Relaxed structures from a DFT study of imidazole adsorbed on Ru(0001), with a full layer of H in fcc hollows

They can include metastable forms and reference structures, such as a clean host or a free molecule. Learned potentials proposed many of the starting structures, and made any amorphous part.

A slab (C3H20N2Ru64), relaxed in r2SCAN+rVV10 with the first 32 atoms held:
89
Lattice="10.788 0 0 -5.394 9.3427 0 0 0 28" pbc="T T F"
Ru 0 1.557 5
Ru 2.697 1.557 5
Ru 5.394 1.557 5
Ru 8.091 1.557 5
Ru -1.349 3.893 5
Ru 1.349 3.893 5
Ru 4.045 3.893 5
Ru 6.743 3.893 5
Ru -2.697 6.229 5
Ru 0 6.229 5
Ru 2.697 6.229 5
Ru 5.394 6.229 5
Ru -4.045 8.564 5
Ru -1.349 8.564 5
Ru 1.349 8.564 5
Ru 4.045 8.564 5
Ru 1.349 0.779 7.126
Ru 4.045 0.779 7.126
Ru 6.743 0.779 7.126
Ru 9.44 0.779 7.126
Ru 0 3.114 7.126
Ru 2.697 3.114 7.126
Ru 5.394 3.114 7.126
Ru 8.091 3.114 7.126
Ru -1.349 5.45 7.126
Ru 1.349 5.45 7.126
Ru 4.045 5.45 7.126
Ru 6.743 5.45 7.126
Ru -2.697 7.786 7.126
Ru 0 7.786 7.126
Ru 2.697 7.786 7.126
Ru 5.394 7.786 7.126
Ru 0.006 1.555 9.232
Ru 2.703 1.554 9.233
Ru 5.399 1.555 9.234
Ru 8.096 1.554 9.233
Ru -1.344 3.891 9.231
Ru 1.354 3.889 9.233
Ru 4.05 3.89 9.238
Ru 6.747 3.89 9.233
Ru -2.691 6.226 9.232
Ru 0.005 6.225 9.231
Ru 2.703 6.226 9.232
Ru 5.4 6.225 9.231
Ru -4.04 8.56 9.23
Ru -1.343 8.561 9.231
Ru 1.353 8.561 9.231
Ru 4.051 8.561 9.232
Ru 1.356 0.775 11.338
Ru 4.053 0.776 11.338
Ru 6.749 0.776 11.337
Ru 9.446 0.775 11.336
Ru 0.007 3.108 11.336
Ru 2.706 3.109 11.341
Ru 5.404 3.109 11.338
Ru 8.097 3.111 11.337
Ru -1.341 5.445 11.337
Ru 1.355 5.446 11.335
Ru 4.055 5.444 11.339
Ru 6.748 5.444 11.338
Ru -2.689 7.781 11.337
Ru 0.007 7.782 11.337
Ru 2.705 7.782 11.337
Ru 5.402 7.781 11.337
H 2.707 0.001 12.374
H -1.337 2.331 12.373
H 1.339 2.314 12.368
H 4.063 2.316 12.362
H 6.76 2.326 12.376
H -2.689 4.667 12.374
H 0.012 4.663 12.373
H 2.709 4.671 12.353
H 5.414 4.672 12.366
H -4.039 7 12.374
H -1.339 7.002 12.375
H 1.363 7.004 12.374
H 4.054 7.017 12.369
H -5.381 9.334 12.373
H 0.007 9.338 12.374
H 2.707 9.334 12.373
N 4.314 3.901 14.925
C 3.884 5.144 14.938
H 4.5 6.029 14.918
H 3.239 2.048 14.962
C 3.185 3.125 14.964
H 1.009 3.681 15.035
C 2.06 3.911 15.007
N 2.525 5.2 15
H 1.961 6.033 14.972

A slab (C3H20N2Ru64), relaxed in r2SCAN+rVV10 with the first 32 atoms held:
89
Lattice="10.788 0 0 -5.394 9.3427 0 0 0 28" pbc="T T F"
Ru 0 1.557 5
Ru 2.697 1.557 5
Ru 5.394 1.557 5
Ru 8.091 1.557 5
Ru -1.349 3.893 5
Ru 1.349 3.893 5
Ru 4.045 3.893 5
Ru 6.743 3.893 5
Ru -2.697 6.229 5
Ru 0 6.229 5
Ru 2.697 6.229 5
Ru 5.394 6.229 5
Ru -4.045 8.564 5
Ru -1.349 8.564 5
Ru 1.349 8.564 5
Ru 4.045 8.564 5
Ru 1.349 0.779 7.126
Ru 4.045 0.779 7.126
Ru 6.743 0.779 7.126
Ru 9.44 0.779 7.126
Ru 0 3.114 7.126
Ru 2.697 3.114 7.126
Ru 5.394 3.114 7.126
Ru 8.091 3.114 7.126
Ru -1.349 5.45 7.126
Ru 1.349 5.45 7.126
Ru 4.045 5.45 7.126
Ru 6.743 5.45 7.126
Ru -2.697 7.786 7.126
Ru 0 7.786 7.126
Ru 2.697 7.786 7.126
Ru 5.394 7.786 7.126
Ru 5.396 1.556 9.223
Ru 8.098 1.556 9.223
Ru -1.344 3.888 9.224
Ru 1.353 3.888 9.231
Ru 4.05 3.889 9.223
Ru 6.747 3.89 9.236
Ru -2.695 6.228 9.223
Ru 0.005 6.225 9.228
Ru 2.703 6.225 9.229
Ru 5.4 6.226 9.222
Ru -1.346 8.563 9.233
Ru 1.354 8.562 9.229
Ru 4.052 8.563 9.23
Ru 2.694 1.549 9.254
Ru 0.013 1.55 9.253
Ru -4.04 8.571 9.252
Ru 4.066 0.773 11.331
Ru 6.749 0.779 11.327
Ru 9.426 0.78 11.33
Ru -0.006 3.125 11.332
Ru 2.715 3.125 11.33
Ru 5.399 3.111 11.33
Ru 8.101 3.108 11.332
Ru -1.345 5.445 11.327
Ru 4.053 5.446 11.333
Ru 6.748 5.447 11.33
Ru 1.355 5.45 11.332
Ru -2.68 7.771 11.33
Ru 0.01 7.78 11.332
Ru 2.7 7.78 11.332
Ru 5.393 7.763 11.328
Ru 1.359 0.774 11.482
H 1.353 2.506 12.317
H -2.526 9.245 12.343
H 5.251 9.254 12.306
H -1.319 2.318 12.386
H 4.031 2.317 12.375
H 6.752 2.336 12.368
H -2.693 4.663 12.368
H 0 4.677 12.37
H 2.714 4.673 12.373
H 5.409 4.662 12.37
H -4.039 7.03 12.373
H -1.334 6.992 12.371
H 1.357 7.003 12.373
H 4.056 6.994 12.375
H 0.021 9.338 12.37
H 2.693 9.34 12.369
N 1.375 0.757 13.846
H 2.454 2.551 14.303
H 5.76 8.264 14.262
C -4.502 9.139 14.609
C 1.974 1.665 14.685
N 1.157 0.055 15.906
C 1.846 1.242 15.975
H -4.502 8.814 16.681
H 2.172 1.666 16.908

A slab (C3H20N2Ru64), relaxed in r2SCAN+rVV10 with the first 32 atoms held:
89
Lattice="10.788 0 0 -5.394 9.3427 0 0 0 28" pbc="T T F"
Ru 0 1.557 5
Ru 2.697 1.557 5
Ru 5.394 1.557 5
Ru 8.091 1.557 5
Ru -1.349 3.893 5
Ru 1.349 3.893 5
Ru 4.045 3.893 5
Ru 6.743 3.893 5
Ru -2.697 6.229 5
Ru 0 6.229 5
Ru 2.697 6.229 5
Ru 5.394 6.229 5
Ru -4.045 8.564 5
Ru -1.349 8.564 5
Ru 1.349 8.564 5
Ru 4.045 8.564 5
Ru 1.349 0.779 7.126
Ru 4.045 0.779 7.126
Ru 6.743 0.779 7.126
Ru 9.44 0.779 7.126
Ru 0 3.114 7.126
Ru 2.697 3.114 7.126
Ru 5.394 3.114 7.126
Ru 8.091 3.114 7.126
Ru -1.349 5.45 7.126
Ru 1.349 5.45 7.126
Ru 4.045 5.45 7.126
Ru 6.743 5.45 7.126
Ru -2.697 7.786 7.126
Ru 0 7.786 7.126
Ru 2.697 7.786 7.126
Ru 5.394 7.786 7.126
Ru 0.006 1.554 9.234
Ru 2.703 1.554 9.232
Ru 5.399 1.555 9.231
Ru 8.096 1.555 9.23
Ru -1.344 3.89 9.231
Ru 1.354 3.89 9.232
Ru 4.052 3.89 9.23
Ru 6.747 3.89 9.232
Ru -2.693 6.226 9.232
Ru 0.005 6.226 9.232
Ru 2.702 6.225 9.232
Ru 5.4 6.226 9.232
Ru -4.041 8.562 9.238
Ru -1.344 8.562 9.232
Ru 1.354 8.562 9.231
Ru 4.051 8.561 9.233
Ru 1.356 0.773 11.341
Ru 4.052 0.774 11.338
Ru 6.75 0.774 11.338
Ru 9.447 0.775 11.334
Ru 0.008 3.113 11.336
Ru 2.704 3.11 11.337
Ru 5.401 3.111 11.337
Ru 8.098 3.11 11.338
Ru -1.343 5.446 11.336
Ru 1.356 5.446 11.336
Ru 4.054 5.445 11.337
Ru 6.75 5.449 11.338
Ru -2.69 7.78 11.338
Ru 0.006 7.781 11.336
Ru 2.704 7.78 11.336
Ru 5.404 7.78 11.338
H -1.337 2.337 12.37
H 4.05 2.328 12.375
H 6.754 2.33 12.375
H 1.364 2.352 12.365
H -2.688 4.663 12.373
H 0.011 4.665 12.374
H 2.709 4.664 12.373
H 5.402 4.669 12.374
H -4.026 6.998 12.374
H -1.336 7 12.375
H 1.36 7.001 12.374
H 4.043 6.99 12.366
H -5.391 9.34 12.351
H -2.673 9.33 12.367
H 0.01 9.34 12.374
H 2.7 9.332 12.371
H 9.042 1.026 14.889
H 3.944 7.847 14.913
C 4.753 8.56 14.939
C 1.282 0.147 14.992
H 2.357 0.217 15.023
N 9.933 0.562 14.952
C 0.371 1.173 14.978
H 0.477 2.244 14.985
N -4.753 8.277 14.97

A slab (C3H20N2Ru64), relaxed in rev-vdW-DF2 with the first 32 atoms held:
89
Lattice="10.8452 0 0 -5.4226 9.3922 0 0 0 28.1484" pbc="T T F"
Ru 0 1.565 5.027
Ru 2.711 1.565 5.027
Ru 5.423 1.565 5.027
Ru 8.134 1.565 5.027
Ru -1.356 3.914 5.027
Ru 1.356 3.914 5.027
Ru 4.066 3.914 5.027
Ru 6.779 3.914 5.027
Ru -2.711 6.262 5.027
Ru 0 6.262 5.027
Ru 2.711 6.262 5.027
Ru 5.423 6.262 5.027
Ru -4.066 8.609 5.027
Ru -1.356 8.609 5.027
Ru 1.356 8.609 5.027
Ru 4.066 8.609 5.027
Ru 1.356 0.783 7.164
Ru 4.066 0.783 7.164
Ru 6.779 0.783 7.164
Ru 9.49 0.783 7.164
Ru 0 3.131 7.164
Ru 2.711 3.131 7.164
Ru 5.423 3.131 7.164
Ru 8.134 3.131 7.164
Ru -1.356 5.479 7.164
Ru 1.356 5.479 7.164
Ru 4.066 5.479 7.164
Ru 6.779 5.479 7.164
Ru -2.711 7.827 7.164
Ru 0 7.827 7.164
Ru 2.711 7.827 7.164
Ru 5.423 7.827 7.164
Ru 0.006 1.563 9.28
Ru 2.717 1.562 9.28
Ru 5.428 1.563 9.281
Ru 8.139 1.562 9.281
Ru -1.351 3.911 9.279
Ru 1.361 3.91 9.281
Ru 4.071 3.91 9.285
Ru 6.783 3.911 9.281
Ru -2.706 6.259 9.281
Ru 0.005 6.259 9.279
Ru 2.717 6.259 9.28
Ru 5.429 6.258 9.279
Ru -4.061 8.606 9.279
Ru -1.351 8.607 9.28
Ru 1.36 8.607 9.28
Ru 4.072 8.607 9.28
Ru 1.362 0.779 11.396
Ru 4.074 0.78 11.396
Ru 6.784 0.781 11.396
Ru 9.496 0.779 11.395
Ru 0.006 3.126 11.395
Ru 2.719 3.127 11.399
Ru 5.431 3.127 11.396
Ru 8.139 3.128 11.395
Ru -1.349 5.475 11.396
Ru 1.361 5.475 11.392
Ru 4.076 5.473 11.396
Ru 6.782 5.473 11.397
Ru -2.705 7.823 11.396
Ru 0.006 7.823 11.396
Ru 2.719 7.824 11.395
Ru 5.43 7.823 11.396
H 2.72 0.001 12.442
H -1.345 2.344 12.441
H 1.35 2.331 12.436
H 4.082 2.334 12.434
H 6.791 2.341 12.443
H -2.703 4.692 12.441
H 0.011 4.688 12.44
H 2.721 4.695 12.423
H 5.437 4.692 12.44
H -4.062 7.038 12.442
H -1.347 7.039 12.442
H 1.368 7.041 12.441
H 4.077 7.052 12.435
H -5.411 9.385 12.44
H 0.007 9.388 12.441
H 2.721 9.385 12.441
H 1.608 5.956 15.044
H 4.135 6.347 15.033
H 3.498 2.194 15.106
C 3.278 3.258 15.092
H 1.028 3.471 15.123
C 2.039 3.865 15.107
N 4.277 4.202 15.063
N 2.301 5.214 15.092
C 3.659 5.37 15.054

A slab (C3H20N2Ru64), relaxed in vdW-DF2 with the first 32 atoms held:
89
Lattice="11.1785 0 0 -5.5893 9.6809 0 0 0 29.0136" pbc="T T F"
Ru 0 1.613 5.181
Ru 2.795 1.613 5.181
Ru 5.589 1.613 5.181
Ru 8.384 1.613 5.181
Ru -1.398 4.034 5.181
Ru 1.398 4.034 5.181
Ru 4.191 4.034 5.181
Ru 6.987 4.034 5.181
Ru -2.795 6.455 5.181
Ru 0 6.455 5.181
Ru 2.795 6.455 5.181
Ru 5.589 6.455 5.181
Ru -4.191 8.874 5.181
Ru -1.398 8.874 5.181
Ru 1.398 8.874 5.181
Ru 4.191 8.874 5.181
Ru 1.398 0.807 7.384
Ru 4.191 0.807 7.384
Ru 6.987 0.807 7.384
Ru 9.782 0.807 7.384
Ru 0 3.227 7.384
Ru 2.795 3.227 7.384
Ru 5.589 3.227 7.384
Ru 8.384 3.227 7.384
Ru -1.398 5.647 7.384
Ru 1.398 5.647 7.384
Ru 4.191 5.647 7.384
Ru 6.987 5.647 7.384
Ru -2.795 8.068 7.384
Ru 0 8.068 7.384
Ru 2.795 8.068 7.384
Ru 5.589 8.068 7.384
Ru 0.006 1.611 9.566
Ru 2.801 1.61 9.566
Ru 5.595 1.611 9.567
Ru 8.39 1.611 9.567
Ru -1.392 4.031 9.565
Ru 1.403 4.03 9.566
Ru 4.197 4.03 9.569
Ru 6.992 4.031 9.567
Ru -2.788 6.451 9.566
Ru 0.005 6.451 9.565
Ru 2.8 6.452 9.565
Ru 5.596 6.451 9.563
Ru -4.186 8.871 9.565
Ru -1.392 8.871 9.566
Ru 1.402 8.871 9.565
Ru 4.198 8.871 9.566
Ru 1.404 0.804 11.748
Ru 4.198 0.806 11.748
Ru 6.992 0.805 11.747
Ru 9.787 0.804 11.746
Ru 0.006 3.223 11.746
Ru 2.802 3.222 11.746
Ru 5.598 3.222 11.747
Ru 8.389 3.224 11.747
Ru -1.391 5.643 11.747
Ru 1.402 5.645 11.743
Ru 4.2 5.643 11.743
Ru 6.992 5.643 11.747
Ru -2.788 8.064 11.747
Ru 0.006 8.064 11.747
Ru 2.802 8.064 11.748
Ru 5.597 8.064 11.747
H 2.801 4.842 12.749
H 2.801 0.001 12.771
H -1.389 2.417 12.77
H 1.392 2.409 12.767
H 4.199 2.408 12.763
H 6.998 2.414 12.772
H -2.79 4.838 12.769
H 0.009 4.835 12.771
H 5.6 4.843 12.76
H -4.189 7.256 12.771
H -1.391 7.258 12.77
H 1.408 7.257 12.775
H 4.198 7.267 12.767
H -5.581 9.676 12.769
H 0.004 9.678 12.769
H 2.801 9.674 12.769
C 4.16 5.364 15.546
H 4.834 6.203 15.5
H 3.29 2.304 15.641
C 3.308 3.381 15.621
N 4.502 4.084 15.556
N 2.793 5.517 15.614
H 2.284 6.389 15.578
H 1.173 4.09 15.696
C 2.236 4.247 15.655
